Relaxed point defects in Sn2SeS (Cm)

Each is one defect in a periodic cell, named by the atoms that it adds and removes. Nearby atoms may have rearranged, and its site needn't be the most stable one. Unless it was free, the lattice is the bulk crystal's, which may come from another functional.

One S vacancy (S11Se12Sn24, charge +2), relaxed in r2SCAN+rVV10:
47
Lattice="11.571 0 0.0636 -5.8131 -6.1259 8.7691 5.8131 -6.1259 -8.7691" pbc="T T T"
Sn 5.807 -6.155 -8.557
Se 14.794 -6.167 -7.855
Sn 7.905 -6.095 -6.268
S 5.433 -8.121 -5.501
S 5.429 -4.148 -5.525
Sn 5.723 -6.123 -3.662
Sn 11.633 -3.774 -3.553
Sn 11.618 -8.498 -3.456
Se 8.94 -4.189 -3.458
Se 8.929 -8.082 -3.415
Se 3.058 -6.132 -3.307
Sn 8.511 -10.128 -1.594
Sn 8.518 -2.086 -1.624
Sn 8.639 -6.101 -1.48
Sn 2.837 -8.154 -1.434
Sn 2.857 -4.096 -1.425
S 11.165 -2.166 -1.268
S 11.15 -10.116 -1.196
S 5.426 -8.193 -1.139
S 5.435 -4.072 -1.13
S 11.204 -6.124 -1.013
Sn 5.884 -10.287 0.433
Sn 5.863 -6.134 0.541
Sn 5.878 -2.001 0.464
Sn 0.002 -8.092 0.64
Sn 0.016 -4.113 0.596
Se 3.183 -10.231 1.016
Se 3.187 -2.029 1.048
Se 8.88 -8.211 1.068
Se 3.175 -6.131 1.058
Se 8.889 -4.056 1.068
Sn 8.615 -10.26 2.888
Sn 2.861 -8.189 2.893
Sn 8.568 -6.111 2.908
Sn 2.868 -4.044 2.908
Sn 8.619 -2.003 2.903
S -0.409 -6.135 3.177
S 5.439 -8.14 3.331
S 5.449 -4.079 3.351
Sn -0.012 -8.179 4.862
Sn -0.002 -4.066 4.873
Sn 5.802 -6.12 4.965
Se -2.726 -8.235 5.37
Se 3.078 -6.114 5.412
Se -2.704 -4.063 5.379
Sn -2.986 -6.126 7.188
S -0.418 -6.157 7.505

One S vacancy (S11Se12Sn24, charge -2), loosely relaxed in r2SCAN+rVV10:
47
Lattice="11.571 0 0.0636 -5.8131 -6.1259 8.7691 5.8131 -6.1259 -8.7691" pbc="T T T"
Sn 5.83 -6.125 -8.092
Se 14.702 -6.12 -7.673
Sn 8.663 -6.211 -5.944
Sn 14.401 -4.117 -5.789
Sn 14.37 -8.111 -5.694
S 5.491 -8.161 -5.465
S 5.412 -4.096 -5.509
Sn 11.292 -6.964 -5.046
Sn 6.002 -6.09 -3.883
Sn 11.673 -4.306 -3.779
Se 9.312 -8.116 -3.383
Se 3.22 -6.185 -3.342
Se 9.005 -4.109 -3.191
Sn 2.501 -4.065 -1.663
Sn 8.815 -10.141 -1.539
Sn 2.827 -8.185 -1.507
Sn 8.653 -6.206 -1.464
Sn 8.651 -2.075 -1.37
S 5.376 -8.32 -1.184
S 5.311 -4.07 -1.092
S 11.32 -10.245 -1.02
S 11.211 -6.128 -0.951
S 11.209 -2.064 -0.952
Sn 5.744 -10.27 0.484
Sn 5.609 -2.022 0.541
Sn 0.032 -8.187 0.615
Sn 5.73 -5.944 0.679
Sn -0.05 -4.09 0.689
Se 2.914 -2.138 0.908
Se 3.065 -10.264 0.97
Se 3.021 -6.241 0.985
Se 8.892 -8.234 1.112
Se 8.807 -4.083 1.127
Sn 2.828 -8.248 2.869
Sn 2.826 -4.134 2.863
Sn 8.635 -6.138 2.953
S 5.397 -4.319 2.974
S 5.394 -8.34 3.273
S -0.382 -6.139 3.299
Sn 5.817 -6.193 4.754
Sn 0.039 -8.152 4.982
Sn -0.024 -3.994 5.073
Se -2.774 -4.084 5.297
Se -2.662 -8.182 5.358
Se 3.165 -6.167 5.486
Sn -3.116 -6.113 7.153
S -0.52 -6.142 7.534

One S vacancy (S11Se12Sn24, charge -1, atomic moments summing to 0.5 μB), loosely relaxed in r2SCAN+rVV10:
47
Lattice="11.571 0 0.0636 -5.8131 -6.1259 8.7691 5.8131 -6.1259 -8.7691" pbc="T T T"
Sn 5.866 -6.151 -8.148
Se 14.729 -6.161 -7.731
Sn 14.441 -8.153 -5.763
Sn 8.767 -6.14 -5.837
Sn 14.395 -4.134 -5.832
S 5.402 -4.114 -5.561
S 5.494 -8.174 -5.482
Sn 11.384 -7.181 -4.752
Sn 5.932 -6.114 -3.891
Sn 11.519 -4.149 -3.787
Se 9.19 -8.188 -3.371
Se 3.19 -6.162 -3.351
Se 8.874 -4.116 -3.29
Sn 8.784 -10.195 -1.475
Sn 2.837 -8.198 -1.518
Sn 8.608 -6.219 -1.492
Sn 2.809 -4.12 -1.486
Sn 8.649 -2.043 -1.413
S 5.384 -8.297 -1.19
S 11.227 -2.115 -1.078
S 11.309 -10.245 -1.033
S 11.178 -6.135 -1.042
S 5.392 -4.023 -1.018
Sn 5.775 -10.246 0.468
Sn 0.02 -8.183 0.575
Sn -0.032 -4.124 0.565
Sn 5.621 -1.957 0.622
Sn 5.737 -5.95 0.778
Se 3.093 -10.253 1.009
Se 3.024 -6.21 0.962
Se 2.941 -2.066 0.967
Se 8.89 -8.22 1.091
Se 8.831 -4.1 1.105
Sn 2.78 -8.21 2.85
Sn 2.768 -4.11 2.847
Sn 8.645 -6.149 2.959
S 5.362 -4.254 2.992
S 5.354 -8.245 3.257
S -0.384 -6.144 3.284
Sn 5.798 -6.119 4.793
Sn 0.007 -8.166 4.927
Sn -0.029 -4.01 5.074
Se -2.771 -4.091 5.299
Se -2.701 -8.249 5.385
Se 3.142 -6.15 5.471
Sn -3.093 -6.142 7.156
S -0.504 -6.15 7.553

One S vacancy (S11Se12Sn24, charge -3, atomic moments summing to 0.5 μB), loosely relaxed in r2SCAN+rVV10:
47
Lattice="11.571 0 0.0636 -5.8131 -6.1259 8.7691 5.8131 -6.1259 -8.7691" pbc="T T T"
Sn 5.825 -6.138 -8.113
Se 14.713 -6.16 -7.615
Sn 8.61 -6.216 -5.829
Sn 14.37 -4.152 -5.771
Sn 14.263 -8.143 -5.678
S 5.411 -4.119 -5.504
S 5.43 -8.191 -5.408
Sn 11.453 -6.405 -5.449
Sn 5.9 -6.128 -3.827
Sn 11.639 -4.13 -3.679
Se 9.461 -8.19 -3.469
Se 3.131 -6.193 -3.391
Se 8.938 -4.094 -3.239
Sn 8.744 -10.11 -1.624
Sn 8.67 -6.307 -1.576
Sn 2.84 -8.226 -1.467
Sn 2.75 -4.103 -1.514
Sn 8.619 -2.06 -1.396
S 5.365 -8.354 -1.221
S 11.231 -6.141 -1.054
S 5.335 -4.171 -1.119
S 11.261 -10.288 -1.034
S 11.178 -2.056 -0.986
Sn 0.004 -8.197 0.545
Sn -0.046 -4.127 0.602
Sn 5.676 -10.347 0.686
Sn 5.721 -6.01 0.695
Sn 5.707 -1.975 0.671
Se 2.983 -10.242 1.004
Se 8.882 -8.266 1.044
Se 3.006 -6.22 0.983
Se 8.838 -4.155 1.046
Se 3.003 -2.133 0.979
Sn 2.799 -8.205 2.886
Sn 8.653 -6.177 2.882
S 5.405 -4.334 2.947
Sn 2.837 -4.083 2.946
S 5.36 -8.257 3.258
S -0.393 -6.163 3.266
Sn 5.831 -6.146 4.767
Sn 0.042 -8.165 4.908
Sn -0.054 -3.95 5.162
Se -2.633 -8.189 5.436
Se 3.16 -6.177 5.433
Se -2.778 -4.161 5.358
Sn -3.047 -6.148 7.248
S -0.46 -6.124 7.658

One Se vacancy (S12Se11Sn24, charge +2), loosely relaxed in r2SCAN+rVV10:
47
Lattice="11.571 0 0.0636 -5.8131 -6.1259 8.7691 5.8131 -6.1259 -8.7691" pbc="T T T"
Sn 6.277 -6.068 -8.499
Sn 8.65 -6.13 -5.821
S 5.388 -8.127 -5.602
S 5.374 -4.158 -5.632
S 11.172 -6.123 -5.383
Sn 5.821 -6.109 -3.884
Sn 11.519 -8.173 -3.728
Sn 11.519 -4.086 -3.737
Se 8.818 -8.214 -3.302
Se 3.133 -6.145 -3.293
Se 8.823 -4.028 -3.257
Sn 8.614 -10.3 -1.544
Sn 2.822 -4.106 -1.457
Sn 8.628 -1.958 -1.49
Sn 2.836 -8.144 -1.433
Sn 8.555 -6.119 -1.427
S 11.174 -10.218 -1.149
S 5.423 -8.22 -1.108
S 11.122 -6.12 -1.086
S 5.41 -4.029 -1.119
S 11.177 -2.008 -1.079
Sn 5.806 -10.246 0.506
Sn -0.032 -8.155 0.521
Sn 5.795 -6.105 0.544
Sn 5.801 -1.996 0.51
Sn -0.038 -4.043 0.562
Se 3.091 -10.281 1.003
Se 3.083 -6.139 0.995
Se 3.085 -2 1.022
Se 8.835 -8.193 1.104
Se 8.822 -4.051 1.101
Sn 2.804 -8.195 2.832
Sn 2.801 -4.071 2.847
Sn 8.569 -6.118 2.892
Sn 8.58 -10.086 3.083
Sn 8.591 -2.154 3.116
S 5.379 -8.255 3.2
S -0.424 -6.106 3.168
S 5.372 -4.035 3.216
Sn 0.035 -8.154 4.789
Sn 5.791 -6.13 4.811
Sn 0.03 -4.061 4.838
Se -2.716 -8.277 5.271
Se 3.082 -6.16 5.308
Se -2.712 -4.007 5.301
Sn -2.973 -6.154 7.045
S -0.504 -6.156 7.443

One Se vacancy (S12Se11Sn24, charge -2), loosely relaxed in r2SCAN+rVV10:
47
Lattice="11.571 0 0.0636 -5.8131 -6.1259 8.7691 5.8131 -6.1259 -8.7691" pbc="T T T"
Sn 5.627 -6.177 -8.266
Sn 14.671 -7.063 -6.937
Sn 8.477 -6.113 -5.91
Sn 14.42 -4.339 -5.78
S 5.243 -8.072 -5.642
S 11.103 -6.183 -5.521
S 5.421 -4.055 -5.412
Sn 5.837 -6.148 -3.873
Sn 11.644 -4.105 -3.883
Sn 11.599 -8.186 -3.847
Se 8.902 -8.199 -3.386
Se 3.146 -6.151 -3.302
Se 8.894 -4.089 -3.292
Sn 8.566 -10.215 -1.574
Sn 2.85 -8.228 -1.491
Sn 2.824 -4.102 -1.501
Sn 8.616 -6.035 -1.358
Sn 8.722 -1.993 -1.314
S 11.108 -10.267 -1.159
S 11.303 -2.084 -1.186
S 5.42 -8.238 -1.088
S 11.205 -6.215 -1.091
S 5.405 -4.076 -1.103
Sn -0.042 -8.241 0.505
Sn 5.786 -6.137 0.528
Sn -0.024 -4.116 0.519
Sn 5.824 -10.24 0.651
Sn 5.796 -2.033 0.715
Se 8.843 -4.154 0.949
Se 3.117 -10.218 1.034
Se 3.098 -6.159 1.049
Se 8.86 -8.311 1.076
Se 3.063 -2.062 1.058
Sn 8.553 -6.186 2.796
Sn 2.768 -8.176 2.91
Sn 2.838 -4.067 2.961
S -0.455 -6.14 3.17
S 5.424 -4.091 3.218
S 5.354 -8.194 3.263
Sn -0.103 -4.008 4.715
Sn 5.797 -6.141 4.943
Sn -0.009 -8.148 5.009
Se -2.71 -8.177 5.432
Se 3.099 -6.155 5.379
Se -2.708 -4.133 5.419
Sn -2.965 -6.143 7.331
S -0.369 -6.15 7.751

One Se vacancy (S12Se11Sn24, charge +1, atomic moments summing to 0.5 μB), relaxed in r2SCAN+rVV10:
47
Lattice="11.571 0 0.0636 -5.8131 -6.1259 8.7691 5.8131 -6.1259 -8.7691" pbc="T T T"
Sn 5.482 -6.084 -8.113
Sn 8.581 -6.137 -5.93
Sn 14.531 -4.076 -5.754
Sn 14.481 -8.165 -5.747
S 5.452 -8.157 -5.56
S 5.504 -4.086 -5.524
S 11.133 -6.133 -5.444
Sn 11.528 -8.181 -3.786
Sn 5.873 -6.098 -3.838
Sn 11.516 -4.11 -3.806
Se 8.84 -8.211 -3.318
Se 3.17 -6.14 -3.331
Se 8.831 -4.032 -3.291
Sn 8.644 -10.284 -1.517
Sn 2.841 -8.154 -1.49
Sn 8.594 -6.12 -1.454
Sn 2.817 -4.08 -1.52
Sn 8.689 -1.981 -1.468
S 5.406 -4.036 -1.165
S 11.19 -10.257 -1.114
S 5.423 -8.208 -1.118
S 11.153 -6.123 -1.111
S 11.231 -1.974 -1.043
Sn 5.78 -10.25 0.512
Sn 0 -8.164 0.487
Sn 5.814 -6.103 0.522
Sn 0.004 -4.041 0.543
Sn 5.811 -1.975 0.466
Se 3.055 -10.282 0.939
Se 3.113 -6.136 0.983
Se 3.086 -2.015 0.964
Se 8.882 -8.208 1.104
Se 8.873 -4.044 1.099
Sn 2.793 -8.195 2.817
Sn 2.816 -4.074 2.827
Sn 8.611 -6.12 2.905
S 5.377 -8.262 3.173
S -0.393 -6.106 3.21
S 5.386 -4.049 3.207
Sn 5.804 -6.148 4.81
Sn -0.012 -8.091 4.941
Sn 0.012 -4.084 4.908
Se -2.745 -8.279 5.229
Se 3.109 -6.166 5.335
Se -2.703 -3.996 5.282
Sn -3.06 -6.139 7.19
S -0.486 -6.155 7.448

One Se vacancy (S12Se11Sn24, charge -1, atomic moments summing to 0.5 μB), loosely relaxed in r2SCAN+rVV10:
47
Lattice="11.571 0 0.0636 -5.8131 -6.1259 8.7691 5.8131 -6.1259 -8.7691" pbc="T T T"
Sn 5.503 -6.227 -8.105
Sn 14.595 -7.398 -6.561
Sn 8.459 -6.122 -5.962
Sn 14.465 -4.219 -5.799
S 5.358 -8.134 -5.559
S 11.088 -6.148 -5.509
S 5.461 -4.082 -5.483
Sn 11.626 -8.176 -3.882
Sn 5.863 -6.13 -3.837
Sn 11.553 -4.126 -3.848
Se 8.916 -8.182 -3.349
Se 3.171 -6.149 -3.323
Se 8.848 -4.057 -3.299
Sn 8.574 -10.226 -1.561
Sn 2.839 -8.2 -1.499
Sn 2.824 -4.088 -1.541
Sn 8.62 -6.071 -1.415
Sn 8.755 -1.992 -1.358
S 11.097 -10.327 -1.062
S 5.418 -8.213 -1.107
S 11.185 -6.177 -1.082
S 5.415 -4.057 -1.133
S 11.307 -2.049 -1.116
Sn -0.036 -8.245 0.507
Sn 5.806 -6.119 0.524
Sn -0.003 -4.111 0.543
Sn 5.805 -10.248 0.586
Sn 5.802 -2.011 0.576
Se 3.09 -10.24 0.969
Se 3.112 -6.149 1.03
Se 8.869 -4.044 1.022
Se 3.111 -2.066 1.032
Se 8.865 -8.243 1.115
Sn 2.782 -8.188 2.859
Sn 8.566 -6.091 2.858
Sn 2.831 -4.079 2.917
S 5.363 -8.225 3.242
S -0.437 -6.107 3.183
S 5.41 -4.085 3.221
Sn -0.062 -4.049 4.844
Sn -0.014 -8.116 4.94
Sn 5.796 -6.145 4.911
Se -2.722 -8.234 5.311
Se 3.104 -6.164 5.376
Se -2.704 -4.102 5.399
Sn -3.016 -6.14 7.254
S -0.422 -6.162 7.632

One Se vacancy (S12Se11Sn24, charge -3, atomic moments summing to 0.6 μB), loosely relaxed in r2SCAN+rVV10:
47
Lattice="11.571 0 0.0636 -5.8131 -6.1259 8.7691 5.8131 -6.1259 -8.7691" pbc="T T T"
Sn 5.692 -6.195 -8.302
Sn 14.457 -6.411 -7.643
Sn 8.534 -6.25 -5.78
Sn 14.363 -4.194 -5.84
S 5.432 -8.192 -5.506
S 11.161 -6.239 -5.529
S 5.37 -4.082 -5.504
Sn 5.803 -6.196 -3.883
Sn 11.642 -4.124 -3.849
Sn 11.53 -8.231 -3.734
Se 8.864 -8.216 -3.36
Se 3.101 -6.198 -3.385
Se 8.93 -4.162 -3.37
Sn 2.845 -8.237 -1.52
Sn 2.862 -4.165 -1.506
Sn 8.516 -2.037 -1.477
Sn 8.6 -6.097 -1.404
Sn 8.675 -10.472 -1.261
S 11.219 -10.204 -1.156
S 11.159 -2.11 -1.213
S 5.411 -8.233 -1.138
S 11.194 -6.161 -1.088
S 5.413 -4.136 -1.099
Sn -0.015 -8.148 0.541
Sn 5.798 -6.145 0.495
Sn -0.121 -4.03 0.553
Sn 5.772 -10.237 0.665
Sn 5.864 -1.99 0.846
Se 8.867 -8.219 1.041
Se 8.782 -4.096 0.965
Se 3.081 -10.257 1.073
Se 3.117 -6.177 1.059
Se 3.035 -2.09 1.071
Sn 8.56 -6.083 2.796
Sn 2.802 -8.209 2.907
Sn 2.825 -4.074 2.971
S -0.437 -6.146 3.16
S 5.369 -8.187 3.303
S 5.419 -4.11 3.288
Sn 0.007 -8.172 4.889
Sn 0.029 -4.009 4.856
Sn 5.818 -6.16 4.994
Se 3.123 -6.16 5.418
Se -2.668 -4.166 5.445
Se -2.658 -8.185 5.486
Sn -2.939 -6.161 7.371
S -0.362 -6.159 7.819

One Sn vacancy (S12Se12Sn23, charge -2), relaxed in r2SCAN+rVV10:
47
Lattice="11.571 0 0.0636 -5.8131 -6.1259 8.7691 5.8131 -6.1259 -8.7691" pbc="T T T"
Se 14.705 -6.124 -7.822
Sn 8.64 -6.148 -5.851
S 5.437 -8.166 -5.579
S 11.167 -6.139 -5.633
S 5.431 -4.089 -5.557
Sn 5.824 -6.119 -3.918
Sn 11.566 -8.253 -3.679
Sn 11.529 -3.971 -3.667
Se 8.799 -4.107 -3.451
Se 8.839 -8.154 -3.426
Se 3.142 -6.139 -3.392
Sn 8.524 -6.112 -1.594
Sn 2.912 -8.156 -1.493
Sn 2.896 -4.086 -1.508
Sn 8.663 -10.208 -1.437
S 11.209 -10.013 -1.377
S 11.185 -2.214 -1.372
Sn 8.636 -2.03 -1.447
S 11.116 -6.116 -1.232
S 5.443 -8.181 -1.104
S 5.429 -4.088 -1.121
Sn 0.039 -8.175 0.328
Sn 0.04 -4.043 0.324
Sn 5.85 -6.117 0.529
Sn 5.749 -10.279 0.719
Sn 5.77 -1.948 0.713
Se 3.022 -10.194 1.028
Se 8.933 -8.18 1.047
Se 3.151 -6.141 1.029
Se 8.933 -4.094 1.034
Se 3.036 -2.092 1.005
Sn 8.609 -10.275 2.841
Sn 8.616 -1.964 2.821
Sn 2.793 -8.156 2.891
Sn 8.638 -6.119 2.902
Sn 2.803 -4.09 2.88
S -0.379 -6.13 3.243
S 5.356 -8.131 3.32
S 5.368 -4.112 3.316
Sn -0.026 -8.189 4.913
Sn 0.01 -4.043 4.889
Sn 5.752 -6.111 5.043
Se -2.707 -8.152 5.437
Se -2.666 -4.107 5.448
Se 3.066 -6.131 5.455
Sn -3.091 -6.1 7.35
S -0.464 -6.126 7.751

One interstitial S atom (S13Se12Sn24, charge -2), loosely relaxed in r2SCAN+rVV10:
49
Lattice="11.571 0 0.0636 -5.8131 -6.1259 8.7691 5.8131 -6.1259 -8.7691" pbc="T T T"
Sn 5.779 -6.138 -8.144
Se 14.65 -6.141 -7.684
S 5.326 -8.187 -5.589
Sn 8.576 -6.446 -5.587
S 11.158 -6.201 -5.176
Sn 5.722 -6.031 -3.978
Sn 11.696 -8.27 -3.625
Se 2.982 -5.958 -3.613
Sn 11.527 -4.123 -3.428
Se 8.81 -4.05 -3.374
Se 9.008 -8.259 -3.109
S 5.612 -7.614 -1.974
Sn 2.775 -4.01 -1.615
Sn 3.095 -8.042 -1.488
S 5.361 -3.917 -1.48
Sn 8.581 -2.034 -1.488
Sn 8.683 -6.087 -1.399
Sn 8.525 -10.253 -1.334
S 11.23 -6.018 -1.069
S 11.123 -2.035 -1.135
S 11.128 -10.255 -0.966
Sn 5.819 -6.125 0.229
Sn 5.822 -2.12 0.322
S 4.784 -8.501 0.646
Sn -0.027 -4.051 0.614
Sn -0.044 -8.222 0.721
Se 3.053 -5.829 0.839
Sn 5.636 -10.879 0.975
Se 8.774 -8.034 0.955
Se 8.837 -4.028 1.006
Se 3.17 -2.099 1.068
Se 2.869 -10.771 1.256
Sn 3.22 -8.257 2.662
S -0.515 -9.946 2.846
Sn 8.442 -10.078 2.901
Sn 8.527 -6.057 2.906
Sn 2.928 -4.088 2.891
Sn 8.492 -2.02 2.916
S -0.424 -6.026 3.074
S 5.462 -4.127 3.402
S 5.642 -8.135 3.685
Sn -0.025 -8.118 4.727
Sn 0.036 -4.022 4.851
Se -2.701 -8.095 5.17
Sn 5.736 -6.089 5.251
Se -2.636 -4.074 5.433
Se 3.035 -6.108 5.48
Sn -3.05 -6.155 7.171
S -0.479 -6.209 7.492

One interstitial Se atom (S12Se13Sn24, charge -2), loosely relaxed in r2SCAN+rVV10:
49
Lattice="11.571 0 0.0636 -5.8131 -6.1259 8.7691 5.8131 -6.1259 -8.7691" pbc="T T T"
Sn 5.756 -5.995 -8.034
Se 14.595 -6.192 -7.726
Sn 8.533 -6.079 -5.888
S 5.403 -8.137 -5.592
S 11.137 -6.102 -5.479
S 5.045 -4.119 -5.426
Se 7.91 -4.03 -4.197
Sn 12.036 -3.97 -4.091
Sn 11.524 -8.145 -3.878
Sn 5.646 -6.101 -3.746
Se 8.834 -8.209 -3.408
Se 2.891 -6.164 -3.397
Se 10.066 -4.187 -2.193
Sn 8.616 -10.256 -1.551
Sn 2.745 -8.193 -1.553
Sn 2.798 -4.075 -1.447
Sn 8.742 -1.966 -1.443
S 5.364 -8.171 -1.251
Sn 8.71 -6.333 -1.335
S 5.43 -4.09 -1.277
S 11.143 -10.251 -1.034
S 11.278 -6.694 -0.975
S 11.299 -1.571 -1.034
Sn 11.556 -4.106 0.071
Sn 5.742 -10.197 0.412
Sn 5.755 -2.053 0.443
Sn 5.757 -6.14 0.508
Se 3.057 -6.066 0.709
Sn -0.055 -8.411 0.765
Se 3.05 -2.088 0.77
Se 3.112 -10.244 0.949
Se 8.773 -8.182 1.052
Se 8.938 -4.146 1.137
Sn 2.694 -4.091 2.601
Sn 8.415 -10.245 2.722
Sn 2.667 -8.195 2.82
Sn 8.618 -6.112 3.024
Sn 8.606 -2.126 2.981
S 5.316 -8.118 3.125
S 5.244 -4.075 3.082
S -0.398 -6.213 3.207
Sn 5.714 -6.083 4.794
Sn 0.047 -4.094 4.782
Sn -0.171 -8.213 5.068
Se 3.025 -6.162 5.321
Se -2.64 -4.103 5.302
Se -2.922 -8.12 5.365
Sn -3.085 -6.098 7.228
S -0.452 -6.142 7.51

One interstitial Se atom (S12Se13Sn24, charge -1, atomic moments summing to 0.6 μB), relaxed in r2SCAN+rVV10:
49
Lattice="11.571 0 0.0636 -5.8131 -6.1259 8.7691 5.8131 -6.1259 -8.7691" pbc="T T T"
Sn 5.749 -6 -8.072
Se 14.595 -6.165 -7.705
Sn 8.526 -6.119 -5.927
S 5.394 -8.154 -5.596
S 11.119 -6.117 -5.535
S 5.269 -4.105 -5.373
Sn 12.002 -3.999 -4.174
Se 7.989 -4.025 -4.12
Sn 11.515 -8.157 -3.895
Sn 5.677 -6.168 -3.704
Se 8.829 -8.199 -3.398
Se 2.93 -6.153 -3.428
Se 9.927 -4.188 -2.352
Sn 8.59 -10.257 -1.558
Sn 2.755 -8.191 -1.561
Sn 2.791 -4.084 -1.477
Sn 8.74 -1.921 -1.371
Sn 8.712 -6.369 -1.289
S 5.402 -4.091 -1.268
S 5.358 -8.167 -1.222
S 11.133 -10.258 -1.09
S 11.284 -6.611 -1.013
S 11.298 -1.644 -1.034
Sn -0.016 -4.099 0.085
Sn 5.742 -10.201 0.447
Sn 5.725 -6.126 0.521
Sn 5.726 -2.058 0.46
Sn -0.021 -8.391 0.679
Se 3.022 -6.067 0.741
Se 3.021 -2.1 0.786
Se 3.085 -10.249 0.938
Se 8.819 -8.205 1.072
Se 8.922 -4.138 1.089
Sn 2.687 -4.086 2.64
Sn 8.592 -10.234 2.835
Sn 2.654 -8.163 2.783
Sn 8.615 -6.109 2.993
Sn 8.597 -2.118 2.961
S 5.276 -8.132 3.099
S 5.247 -4.082 3.101
S -0.403 -6.18 3.206
Sn 5.697 -6.096 4.796
Sn 0.023 -4.086 4.802
Sn -0.168 -8.12 5.105
Se 3.014 -6.175 5.338
Se -2.671 -4.105 5.31
Se -2.906 -8.146 5.351
Sn -3.096 -6.094 7.226
S -0.473 -6.15 7.53

One interstitial Sn atom (S12Se12Sn25, charge +4), loosely relaxed in r2SCAN+rVV10:
49
Lattice="11.571 0 0.0636 -5.8131 -6.1259 8.7691 5.8131 -6.1259 -8.7691" pbc="T T T"
Sn 5.765 -6.176 -8.134
Se 14.639 -6.106 -7.722
Sn 8.475 -6.126 -5.876
S 5.329 -8.155 -5.596
S 5.453 -4.105 -5.573
S 11.05 -6.069 -5.316
Sn 11.665 -8.202 -3.76
Sn 5.746 -6.166 -3.799
Se 8.9 -8.145 -3.381
Se 3.033 -6.072 -3.426
Se 8.743 -4.097 -3.244
Sn 11.428 -4.02 -3.18
Sn 8.982 -10.205 -1.796
Sn 2.764 -8.149 -1.571
Sn 8.536 -6.109 -1.371
Sn 2.816 -4.091 -1.445
Sn 8.523 -2.049 -1.383
S 5.371 -8.028 -1.294
S 11.301 -10.225 -1.053
S 11.116 -2.083 -1.06
S 11.128 -6.123 -1.049
S 5.39 -4.089 -1.044
Sn 6.394 -10.229 -0.712
Sn -0.016 -8.09 0.633
Sn 5.758 -6.082 0.632
Sn -0.052 -4.081 0.64
Sn 5.719 -2.068 0.644
Se 8.857 -8.232 1.039
Se 3.028 -2.03 1.041
Se 3.273 -10.229 1.122
Se 3.072 -6.17 1.053
Se 8.793 -4.095 1.059
Sn 5.836 -10.204 2.078
Sn 8.752 -10.215 2.943
Sn 2.667 -8.173 2.887
Sn 8.492 -6.142 2.885
Sn 2.777 -4.088 2.885
Sn 8.5 -2.039 2.917
S -0.487 -6.167 3.168
S 5.378 -4.062 3.276
S 5.272 -8.231 3.502
Sn -0.078 -4.087 4.717
Sn -0.055 -8.136 4.952
Sn 5.897 -5.991 4.991
Se -2.77 -8.251 5.362
Se 3.127 -6.171 5.401
Se -2.751 -4.095 5.356
Sn -3.075 -6.146 7.194
S -0.474 -6.297 7.443

One interstitial Sn atom (S12Se12Sn25, charge +2), loosely relaxed in r2SCAN+rVV10:
49
Lattice="11.571 0 0.0636 -5.8131 -6.1259 8.7691 5.8131 -6.1259 -8.7691" pbc="T T T"
Sn 5.75 -6.095 -8.219
Se 14.6 -6.194 -7.861
Sn 8.633 -6.111 -5.887
S 5.333 -4.361 -5.788
S 5.394 -8.149 -5.62
S 11.214 -6.159 -5.535
Sn 5.779 -6.156 -3.917
Sn 11.611 -8.171 -3.832
Sn 11.636 -4.157 -3.693
Se 8.917 -4.087 -3.452
Se 8.887 -8.181 -3.429
Se 3.112 -6.147 -3.382
Sn 5.758 -2.115 -2.713
Sn 8.515 -10.234 -1.635
Sn 2.79 -8.182 -1.552
Sn 8.53 -6.106 -1.608
Sn 2.748 -4.104 -1.503
Sn 8.685 -2.06 -1.496
S 11.204 -1.992 -1.259
S 11.111 -10.223 -1.181
S 5.398 -8.18 -1.211
S 11.115 -6.122 -1.167
S 5.353 -4.078 -1.052
Sn -0.087 -8.167 0.248
Sn 5.909 -10.169 0.451
Sn 5.886 -6.194 0.458
Sn -0.079 -4.084 0.558
Se 8.763 -3.978 0.848
Sn 5.703 -2.064 0.919
Se 3.21 -10.222 0.979
Se 8.846 -8.181 0.968
Se 3.237 -6.157 1.01
Se 3.023 -2.062 1.01
Sn 8.407 -6.045 2.729
Sn 8.532 -10.257 2.8
Sn 3.416 -8.183 2.781
S -0.585 -5.741 2.867
Sn 2.843 -4.105 2.922
Sn 8.565 -2.019 2.851
Sn 0.569 -8.06 3.196
S 5.408 -4.075 3.264
S 5.846 -8.163 3.396
Sn -0.036 -4.031 4.8
Sn 5.801 -6.104 5.157
Se 3.049 -6.161 5.287
Se -2.67 -8.168 5.39
Se -2.688 -4.099 5.405
Sn -3 -6.111 7.295
S -0.395 -6.225 7.705

One interstitial Sn atom (S12Se12Sn25, charge +3, atomic moments summing to 0.7 μB), loosely relaxed in r2SCAN+rVV10:
49
Lattice="11.571 0 0.0636 -5.8131 -6.1259 8.7691 5.8131 -6.1259 -8.7691" pbc="T T T"
Sn 5.806 -6.181 -8.068
Se 14.663 -6.107 -7.734
Sn 8.51 -6.134 -5.819
Sn 14.542 -4.099 -5.795
S 5.459 -4.078 -5.595
S 5.324 -8.169 -5.533
S 11.094 -6.077 -5.314
Sn 11.648 -8.221 -3.789
Sn 5.724 -6.147 -3.74
Se 2.994 -6.036 -3.472
Se 8.953 -8.175 -3.307
Sn 11.438 -4.086 -3.276
Se 8.754 -4.092 -3.25
Sn 9.079 -10.196 -1.579
Sn 2.682 -8.102 -1.597
Sn 2.783 -4.071 -1.477
S 5.259 -7.868 -1.357
Sn 8.573 -6.128 -1.363
Sn 8.571 -2.027 -1.375
S 5.364 -4.076 -1.094
Sn 6.284 -10.193 -0.97
S 11.48 -10.219 -0.969
S 11.15 -6.116 -1.04
S 11.151 -2.074 -1.048
Sn 5.739 -6.076 0.576
Sn -0.032 -4.081 0.611
Sn 5.721 -2.063 0.579
Sn -0.001 -8.116 0.717
Se 8.845 -8.226 1.02
Se 3.215 -10.231 1.115
Se 3.07 -6.141 1.094
Se 8.818 -4.092 1.07
Se 3.047 -2.054 1.088
Sn 5.841 -10.242 1.88
Sn 2.733 -8.171 2.947
Sn 8.486 -6.146 2.874
Sn 2.758 -4.091 2.924
Sn 8.49 -2.028 2.899
S -0.486 -6.138 3.225
S 5.357 -4.091 3.293
S 5.328 -8.255 3.453
Sn -0.097 -4.082 4.744
Sn -0.071 -8.141 5.005
Sn 5.846 -6.066 4.974
Se -2.806 -8.259 5.316
Se -2.762 -4.087 5.37
Se 3.135 -6.128 5.474
Sn -3.116 -6.176 7.174
S -0.545 -6.416 7.406
